Relaxed structures: P63/mmc MoS2(0001) on P42/nmc ZrO2(101)

8 cells of MoS2(0001) on 3 of ZrO2(101), with [11-20] along [10-1]; the film is strained by −0.4% and −1.9% in the plane and +1.2% along its normal. The learned potential PET-MAD placed the film on the substrate, for up to three pairs of terminations. DFT then relaxed up to 6 Å on each side of the interface, with the rest of the substrate held and the rest of the film rigid, and the same atoms of each slab alone.

The interface (32 Mo, 84 O, 64 S and 42 Zr atoms), relaxed in r2SCAN+rVV10:
222
Lattice="0 6.3232 0 -10.7875 0 0 0 0 57.6" pbc="T T F"
O -9.009 5.756 6.873
O -5.413 5.756 6.873
O -1.818 5.756 6.873
O -10.786 2.259 7.089
O -7.19 2.259 7.089
O -3.594 2.259 7.089
Zr -8.994 1.315 7.702
Zr -5.399 1.315 7.702
Zr -1.803 1.315 7.702
Zr -10.769 4.576 7.819
Zr -7.173 4.576 7.819
Zr -3.577 4.576 7.819
O -8.983 3.701 8.391
O -5.387 3.701 8.391
O -1.791 3.701 8.391
O -7.2 0.112 8.65
O -3.604 0.112 8.65
O -0.009 0.112 8.65
O -8.995 1.537 9.787
O -5.399 1.537 9.787
O -1.803 1.537 9.787
O -10.783 4.298 10.055
O -7.187 4.298 10.055
O -3.591 4.298 10.055
Zr -8.988 3.415 10.647
Zr -5.392 3.415 10.647
Zr -1.796 3.415 10.647
Zr -10.786 0.289 10.702
Zr -7.19 0.289 10.702
Zr -3.594 0.289 10.702
O -8.988 5.743 11.274
O -5.393 5.743 11.274
O -1.797 5.743 11.274
O -7.193 2.171 11.553
O -3.597 2.171 11.553
O -0.001 2.171 11.553
O -8.99 3.611 12.737
O -5.394 3.611 12.737
O -1.798 3.611 12.737
O -7.192 0.022 13.032
O -3.596 0.022 13.032
O 0 0.022 13.032
Zr -7.192 2.328 13.623
Zr -3.596 2.328 13.623
Zr 0 2.328 13.623
Zr -8.99 5.489 13.623
Zr -5.394 5.489 13.623
Zr -1.798 5.489 13.623
O -8.99 1.471 14.216
O -5.394 1.471 14.216
O -1.798 1.471 14.216
O -7.192 4.206 14.51
O -3.596 4.206 14.51
O 0 4.206 14.51
O -8.99 5.655 15.694
O -5.394 5.655 15.694
O -1.798 5.655 15.694
O -7.192 2.067 15.989
O -3.596 2.067 15.989
O 0 2.067 15.989
Zr -8.99 1.211 16.581
Zr -5.394 1.211 16.581
Zr -1.798 1.211 16.581
Zr -7.192 4.372 16.581
Zr -3.596 4.372 16.581
Zr 0 4.372 16.581
O -8.99 3.516 17.173
O -5.394 3.516 17.173
O -1.798 3.516 17.173
O -7.192 6.251 17.468
O -3.596 6.251 17.468
O 0 6.251 17.468
O -8.99 1.377 18.652
O -5.394 1.377 18.652
O -1.798 1.377 18.652
O -7.192 4.112 18.947
O -3.596 4.112 18.947
O 0 4.112 18.947
Zr -7.192 0.094 19.539
Zr -3.596 0.094 19.539
Zr 0 0.094 19.539
Zr -8.99 3.256 19.539
Zr -5.394 3.256 19.539
Zr -1.798 3.256 19.539
O -8.99 5.561 20.131
O -5.394 5.561 20.131
O -1.798 5.561 20.131
O -7.192 1.973 20.426
O -3.596 1.973 20.426
O 0 1.973 20.426
O -8.985 3.415 21.614
O -5.423 3.413 21.613
O -1.799 3.4 21.616
O -10.783 6.171 21.897
O -7.193 6.184 21.892
O -3.591 6.168 21.883
Zr -10.782 2.157 22.522
Zr -7.173 2.186 22.498
Zr -3.574 2.156 22.517
Zr -8.986 5.302 22.489
Zr -5.393 5.309 22.462
Zr -1.793 5.294 22.453
O -8.972 1.293 23.115
O -5.377 1.276 23.101
O -1.788 1.27 23.121
O -3.626 4.043 23.351
O 0.001 4.037 23.375
O -7.222 4.083 23.372
O -1.834 5.434 24.49
O -5.404 5.472 24.518
O -9.043 5.497 24.553
O -7.156 1.933 24.731
O -10.77 1.863 24.804
O -3.585 1.906 24.783
Zr -5.355 1.028 25.334
Zr -8.899 1.084 25.322
Zr -1.768 0.964 25.375
Zr -3.596 4.249 25.429
Zr -7.194 4.296 25.44
Zr -0.033 4.253 25.46
O -8.961 3.312 26.037
O -5.415 3.326 26.042
O -1.808 3.315 26.061
O -7.206 6.213 26.243
O -3.603 6.134 26.257
O -0.194 6.083 26.315
S -10.104 0.473 29.039
S -4.75 0.477 29.029
S -7.425 2.043 29.028
S -2.037 2.027 29.021
S -10.135 3.632 29.029
S -4.721 3.63 29.039
S -7.432 5.184 29.043
S -2.032 5.206 29.025
Mo -8.313 0.462 30.605
Mo -2.936 0.458 30.591
Mo -0.233 2.043 30.596
Mo -5.628 2.051 30.601
Mo -8.326 3.616 30.604
Mo -2.922 3.623 30.595
Mo -5.625 5.207 30.597
Mo -0.232 5.213 30.595
S -10.122 0.467 32.167
S -4.735 0.468 32.162
S -7.423 2.043 32.17
S -2.037 2.036 32.16
S -10.134 3.627 32.164
S -4.725 3.629 32.164
S -7.425 5.197 32.171
S -2.035 5.207 32.163
S -8.318 0.463 35.281
S -2.924 0.463 35.281
S -5.621 2.044 35.281
S -0.227 2.044 35.281
S -8.318 3.625 35.281
S -2.924 3.625 35.281
S -5.621 5.206 35.281
S -0.227 5.206 35.281
Mo -10.121 0.464 36.846
Mo -4.728 0.464 36.846
Mo -7.424 2.044 36.846
Mo -2.031 2.044 36.846
Mo -10.121 3.625 36.846
Mo -4.728 3.625 36.846
Mo -7.424 5.206 36.846
Mo -2.031 5.206 36.846
S -8.319 0.464 38.412
S -2.925 0.464 38.412
S -5.622 2.045 38.412
S -0.228 2.045 38.412
S -8.319 3.626 38.412
S -2.925 3.626 38.412
S -5.622 5.207 38.412
S -0.228 5.207 38.412
S -10.12 0.463 41.556
S -4.726 0.463 41.556
S -7.423 2.043 41.556
S -2.029 2.043 41.556
S -10.12 3.624 41.556
S -4.726 3.624 41.556
S -7.423 5.205 41.556
S -2.029 5.205 41.556
Mo -8.316 0.461 43.121
Mo -2.923 0.461 43.121
Mo -5.62 2.042 43.121
Mo -0.226 2.042 43.121
Mo -8.316 3.623 43.121
Mo -2.923 3.623 43.121
Mo -5.62 5.204 43.121
Mo -0.226 5.204 43.121
S -10.118 0.462 44.686
S -4.725 0.462 44.686
S -7.422 2.042 44.686
S -2.028 2.042 44.686
S -10.118 3.623 44.686
S -4.725 3.623 44.686
S -7.422 5.204 44.686
S -2.028 5.204 44.686
S -8.318 0.462 47.739
S -2.925 0.462 47.739
S -5.622 2.042 47.739
S -0.228 2.042 47.739
S -8.318 3.623 47.739
S -2.925 3.623 47.739
S -5.622 5.204 47.739
S -0.228 5.204 47.739
Mo -10.122 0.46 49.304
Mo -4.729 0.46 49.304
Mo -7.426 2.041 49.304
Mo -2.032 2.041 49.304
Mo -10.122 3.622 49.304
Mo -4.729 3.622 49.304
Mo -7.426 5.202 49.304
Mo -2.032 5.202 49.304
S -8.319 0.461 50.869
S -2.925 0.461 50.869
S -5.622 2.042 50.869
S -0.228 2.042 50.869
S -8.319 3.623 50.869
S -2.925 3.623 50.869
S -5.622 5.204 50.869
S -0.228 5.204 50.869

The strained slab of P63/mmc MoS2(0001) alone (32 Mo and 64 S atoms), relaxed in r2SCAN+rVV10:
96
Lattice="0 6.3232 0 -10.7875 0 0 0 0 35.84" pbc="T T F"
S -10.13 0.462 7.037
S -4.737 0.462 7.037
S -7.433 2.043 7.037
S -2.039 2.042 7.037
S -10.13 3.624 7.037
S -4.736 3.623 7.037
S -7.433 5.204 7.037
S -2.039 5.204 7.037
Mo -8.328 0.461 8.602
Mo -2.935 0.461 8.601
Mo -5.632 2.042 8.602
Mo -0.238 2.042 8.601
Mo -8.329 3.623 8.601
Mo -2.935 3.622 8.602
Mo -5.632 5.203 8.601
Mo -0.238 5.204 8.602
S -10.132 0.464 10.165
S -4.738 0.464 10.165
S -7.435 2.045 10.166
S -2.041 2.044 10.165
S -10.132 3.625 10.165
S -4.738 3.625 10.166
S -7.435 5.206 10.165
S -2.042 5.206 10.165
S -8.328 0.461 13.215
S -2.935 0.461 13.215
S -5.631 2.042 13.215
S -0.238 2.042 13.215
S -8.328 3.623 13.215
S -2.935 3.623 13.215
S -5.631 5.203 13.215
S -0.238 5.203 13.215
Mo -10.132 0.461 14.78
Mo -4.738 0.461 14.78
Mo -7.435 2.042 14.78
Mo -2.041 2.042 14.78
Mo -10.132 3.623 14.78
Mo -4.738 3.623 14.78
Mo -7.435 5.204 14.78
Mo -2.041 5.204 14.78
S -8.329 0.462 16.347
S -2.935 0.462 16.347
S -5.632 2.043 16.347
S -0.238 2.043 16.347
S -8.329 3.624 16.347
S -2.935 3.624 16.347
S -5.632 5.204 16.347
S -0.238 5.204 16.347
S -10.13 0.46 19.49
S -4.736 0.46 19.49
S -7.433 2.041 19.49
S -2.039 2.041 19.49
S -10.13 3.622 19.49
S -4.736 3.622 19.49
S -7.433 5.203 19.49
S -2.039 5.203 19.49
Mo -8.327 0.459 21.055
Mo -2.933 0.459 21.055
Mo -5.63 2.04 21.055
Mo -0.236 2.04 21.055
Mo -8.327 3.621 21.055
Mo -2.933 3.621 21.055
Mo -5.63 5.202 21.055
Mo -0.236 5.202 21.055
S -10.129 0.459 22.62
S -4.735 0.459 22.62
S -7.432 2.04 22.62
S -2.038 2.04 22.62
S -10.129 3.621 22.62
S -4.735 3.621 22.62
S -7.432 5.202 22.62
S -2.038 5.202 22.62
S -8.329 0.459 25.673
S -2.935 0.459 25.673
S -5.632 2.04 25.673
S -0.238 2.04 25.673
S -8.329 3.621 25.673
S -2.935 3.621 25.673
S -5.632 5.202 25.673
S -0.238 5.202 25.673
Mo -10.133 0.458 27.238
Mo -4.739 0.458 27.238
Mo -7.436 2.038 27.238
Mo -2.042 2.038 27.238
Mo -10.133 3.619 27.238
Mo -4.739 3.619 27.238
Mo -7.436 5.2 27.238
Mo -2.042 5.2 27.238
S -8.329 0.459 28.803
S -2.936 0.459 28.803
S -5.633 2.04 28.803
S -0.239 2.04 28.803
S -8.329 3.621 28.803
S -2.936 3.621 28.803
S -5.633 5.201 28.803
S -0.239 5.201 28.803
